Relaxed surfaces of La2TeI2 (R-3m)

Miller indices refer to the conventional cell with roughly a = 4.5 Å, c = 32.7 Å. A slab's termination, or an adsorbate's site, needn't be the most stable one. Unless it was free, the lattice is the bulk crystal's, which may come from another functional.

A (0001) slab (2 I, 2 La and 1 Te atoms), relaxed in r2SCAN+rVV10:
5
Lattice="4.5171 0 0 -2.2586 3.9119 0 0 0 23.2425" pbc="T T F"
I 0 0 7.813
La 2.259 1.304 9.845
Te 0 2.608 11.621
La 0 0 13.397
I 2.259 1.304 15.429
